Relaxed structures from a DFT study of CH3CHCH2 adsorbed on Cu(111)

They can include metastable forms and reference structures, such as a clean host or a free molecule. Learned potentials proposed many of the starting structures, and made any amorphous part.

A slab (C3Cu64H6), relaxed in rev-vdW-DF2 with the first 32 atoms held:
73
Lattice="10.2041 0 0 -5.102 8.837 0 0 0 22.5" pbc="T T F"
Cu 1.276 0.736 6
Cu 3.826 0.736 6
Cu 6.378 0.736 6
Cu 8.929 0.736 6
Cu 0 2.946 6
Cu 2.551 2.946 6
Cu 5.102 2.946 6
Cu 7.653 2.946 6
Cu -1.276 5.155 6
Cu 1.275 5.155 6
Cu 3.826 5.155 6
Cu 6.378 5.155 6
Cu -2.551 7.364 6
Cu 0 7.364 6
Cu 2.551 7.364 6
Cu 5.102 7.364 6
Cu 0 0 8.083
Cu 2.551 0 8.083
Cu 5.102 0 8.083
Cu 7.653 0 8.083
Cu -1.276 2.209 8.083
Cu 1.275 2.209 8.083
Cu 3.826 2.209 8.083
Cu 6.378 2.209 8.083
Cu -2.551 4.418 8.083
Cu 0 4.418 8.083
Cu 2.551 4.418 8.083
Cu 5.102 4.418 8.083
Cu -3.827 6.628 8.083
Cu -1.276 6.628 8.083
Cu 1.276 6.628 8.083
Cu 3.826 6.628 8.083
Cu -0.035 1.491 10.143
Cu 2.514 1.49 10.138
Cu 5.068 1.493 10.14
Cu 7.624 1.493 10.138
Cu -1.308 3.699 10.139
Cu 1.24 3.7 10.137
Cu 3.792 3.702 10.146
Cu 6.344 3.703 10.149
Cu -2.587 5.911 10.141
Cu 2.518 5.912 10.14
Cu 5.068 5.912 10.147
Cu -3.861 8.121 10.142
Cu 3.792 8.122 10.142
Cu -0.038 5.936 10.185
Cu -1.292 8.108 10.182
Cu 1.219 8.111 10.183
Cu 1.23 0.761 12.202
Cu 3.779 0.785 12.176
Cu 6.35 0.789 12.175
Cu 8.889 0.761 12.208
Cu -0.042 2.966 12.2
Cu 2.508 2.969 12.207
Cu 5.059 2.977 12.211
Cu 7.612 2.97 12.213
Cu -1.336 5.158 12.181
Cu 1.247 5.163 12.174
Cu 3.789 5.177 12.207
Cu 6.329 5.177 12.213
Cu -2.615 7.378 12.187
Cu 2.524 7.387 12.189
Cu 5.057 7.389 12.212
Cu -0.049 7.388 12.433
H 4.44 0.126 14.544
C -0.659 7.871 14.593
H 1.451 7.737 14.748
H 1.389 5.191 14.757
C 0.508 7.177 14.758
H -1.624 7.385 14.767
H -0.372 5.224 15.066
C 0.574 5.759 15.234
H 0.782 5.761 16.319

A slab (C3Cu64H6), relaxed in rev-vdW-DF2 with the first 32 atoms held:
73
Lattice="10.2041 0 0 -5.102 8.837 0 0 0 22.5" pbc="T T F"
Cu 1.276 0.736 6
Cu 3.826 0.736 6
Cu 6.378 0.736 6
Cu 8.929 0.736 6
Cu 0 2.946 6
Cu 2.551 2.946 6
Cu 5.102 2.946 6
Cu 7.653 2.946 6
Cu -1.276 5.155 6
Cu 1.275 5.155 6
Cu 3.826 5.155 6
Cu 6.378 5.155 6
Cu -2.551 7.364 6
Cu 0 7.364 6
Cu 2.551 7.364 6
Cu 5.102 7.364 6
Cu 0 0 8.083
Cu 2.551 0 8.083
Cu 5.102 0 8.083
Cu 7.653 0 8.083
Cu -1.276 2.209 8.083
Cu 1.275 2.209 8.083
Cu 3.826 2.209 8.083
Cu 6.378 2.209 8.083
Cu -2.551 4.418 8.083
Cu 0 4.418 8.083
Cu 2.551 4.418 8.083
Cu 5.102 4.418 8.083
Cu -3.827 6.628 8.083
Cu -1.276 6.628 8.083
Cu 1.276 6.628 8.083
Cu 3.826 6.628 8.083
Cu -0.033 1.492 10.149
Cu 2.518 1.491 10.142
Cu 5.066 1.49 10.138
Cu 7.619 1.491 10.145
Cu -1.308 3.703 10.146
Cu 1.243 3.699 10.141
Cu 6.345 3.702 10.139
Cu -2.583 5.914 10.138
Cu -0.036 5.915 10.137
Cu -3.859 8.119 10.143
Cu -1.311 8.121 10.144
Cu 1.24 8.117 10.139
Cu 3.794 8.118 10.143
Cu 3.789 3.727 10.185
Cu 2.535 5.899 10.18
Cu 5.046 5.901 10.184
Cu 1.236 0.76 12.212
Cu 3.786 0.758 12.206
Cu 6.336 0.758 12.206
Cu 8.887 0.765 12.209
Cu -0.045 2.966 12.213
Cu 2.497 2.957 12.189
Cu 5.074 2.953 12.175
Cu 7.619 2.966 12.201
Cu -1.318 5.18 12.211
Cu 1.202 5.17 12.174
Cu 6.364 5.177 12.18
Cu -2.591 7.389 12.209
Cu -0.044 7.389 12.202
Cu 2.504 7.407 12.178
Cu 5.07 7.404 12.19
Cu 3.789 5.179 12.437
C 3.561 5.878 14.613
H 2.545 6.277 14.562
H 2.922 3.862 14.747
H 5.307 2.989 14.768
C 3.785 4.538 14.767
H 4.363 6.6 14.793
H 5.927 4.64 15.059
C 5.082 3.959 15.239
H 5.011 3.777 16.326

A slab (C3Cu64H6), relaxed in rev-vdW-DF2 with the first 32 atoms held:
73
Lattice="10.2041 0 0 -5.102 8.837 0 0 0 22.5" pbc="T T F"
Cu 1.276 0.736 6
Cu 3.826 0.736 6
Cu 6.378 0.736 6
Cu 8.929 0.736 6
Cu 0 2.946 6
Cu 2.551 2.946 6
Cu 5.102 2.946 6
Cu 7.653 2.946 6
Cu -1.276 5.155 6
Cu 1.275 5.155 6
Cu 3.826 5.155 6
Cu 6.378 5.155 6
Cu -2.551 7.364 6
Cu 0 7.364 6
Cu 2.551 7.364 6
Cu 5.102 7.364 6
Cu 0 0 8.083
Cu 2.551 0 8.083
Cu 5.102 0 8.083
Cu 7.653 0 8.083
Cu -1.276 2.209 8.083
Cu 1.275 2.209 8.083
Cu 3.826 2.209 8.083
Cu 6.378 2.209 8.083
Cu -2.551 4.418 8.083
Cu 0 4.418 8.083
Cu 2.551 4.418 8.083
Cu 5.102 4.418 8.083
Cu -3.827 6.628 8.083
Cu -1.276 6.628 8.083
Cu 1.276 6.628 8.083
Cu 3.826 6.628 8.083
Cu -0.034 1.494 10.142
Cu 5.07 1.492 10.14
Cu 7.619 1.494 10.146
Cu -1.312 3.707 10.137
Cu 6.344 3.705 10.138
Cu -2.584 5.912 10.143
Cu -0.035 5.91 10.142
Cu 2.515 5.911 10.142
Cu 5.071 5.912 10.139
Cu -3.858 8.119 10.14
Cu -1.31 8.12 10.143
Cu 1.241 8.12 10.147
Cu 3.792 8.12 10.149
Cu 2.516 1.514 10.18
Cu 1.262 3.689 10.185
Cu 3.771 3.689 10.185
Cu 1.217 0.746 12.175
Cu 3.803 0.748 12.186
Cu 6.341 0.759 12.211
Cu 8.881 0.759 12.212
Cu -0.075 2.97 12.178
Cu 5.088 2.967 12.182
Cu 7.61 2.973 12.211
Cu -1.319 5.182 12.206
Cu 1.228 5.194 12.191
Cu 3.791 5.199 12.174
Cu 6.339 5.182 12.201
Cu -2.591 7.386 12.204
Cu -0.041 7.387 12.212
Cu 2.507 7.395 12.209
Cu 5.061 7.39 12.208
Cu 2.513 2.965 12.436
H 1.522 1.58 14.547
C 2.439 2.173 14.596
H 3.589 5.341 14.75
H 3.37 1.624 14.767
C 2.391 3.53 14.76
H 1.41 4.019 14.754
H 4.51 3.842 15.072
C 3.549 4.352 15.234
H 3.433 4.534 16.318

A slab (C3Cu64H6), relaxed in rev-vdW-DF2 with the first 32 atoms held:
73
Lattice="10.2041 0 0 -5.102 8.837 0 0 0 22.5" pbc="T T F"
Cu 1.276 0.736 6
Cu 3.826 0.736 6
Cu 6.378 0.736 6
Cu 8.929 0.736 6
Cu 0 2.946 6
Cu 2.551 2.946 6
Cu 5.102 2.946 6
Cu 7.653 2.946 6
Cu -1.276 5.155 6
Cu 1.275 5.155 6
Cu 3.826 5.155 6
Cu 6.378 5.155 6
Cu -2.551 7.364 6
Cu 0 7.364 6
Cu 2.551 7.364 6
Cu 5.102 7.364 6
Cu 0 0 8.083
Cu 2.551 0 8.083
Cu 5.102 0 8.083
Cu 7.653 0 8.083
Cu -1.276 2.209 8.083
Cu 1.275 2.209 8.083
Cu 3.826 2.209 8.083
Cu 6.378 2.209 8.083
Cu -2.551 4.418 8.083
Cu 0 4.418 8.083
Cu 2.551 4.418 8.083
Cu 5.102 4.418 8.083
Cu -3.827 6.628 8.083
Cu -1.276 6.628 8.083
Cu 1.276 6.628 8.083
Cu 3.826 6.628 8.083
Cu -0.035 1.49 10.146
Cu 2.517 1.491 10.149
Cu 5.069 1.491 10.142
Cu 7.616 1.489 10.139
Cu -1.309 3.7 10.139
Cu 1.242 3.702 10.145
Cu 3.795 3.701 10.143
Cu -0.033 5.913 10.138
Cu 2.518 5.914 10.138
Cu -3.859 8.12 10.141
Cu -1.308 8.119 10.142
Cu 1.239 8.121 10.144
Cu 3.788 8.12 10.138
Cu 6.341 3.725 10.184
Cu -2.61 5.9 10.186
Cu 5.087 5.901 10.179
Cu 1.234 0.765 12.212
Cu 3.785 0.758 12.212
Cu 6.336 0.757 12.209
Cu 8.885 0.76 12.211
Cu 7.628 2.946 12.181
Cu -0.035 2.965 12.203
Cu 2.505 2.967 12.208
Cu 5.052 2.952 12.188
Cu -1.297 5.176 12.174
Cu 1.235 5.18 12.206
Cu 3.764 5.175 12.177
Cu -2.591 7.404 12.189
Cu -0.04 7.389 12.205
Cu 2.507 7.39 12.203
Cu 5.051 7.42 12.175
Cu 6.336 5.174 12.436
C 5.612 4.918 14.605
H 4.685 5.495 14.555
H -3.359 6.637 14.75
H 5.513 3.844 14.78
H -1.233 5.242 14.765
C 6.82 5.54 14.764
H 8.014 3.761 15.064
C -2.146 4.846 15.238
H -2.04 5.016 16.325
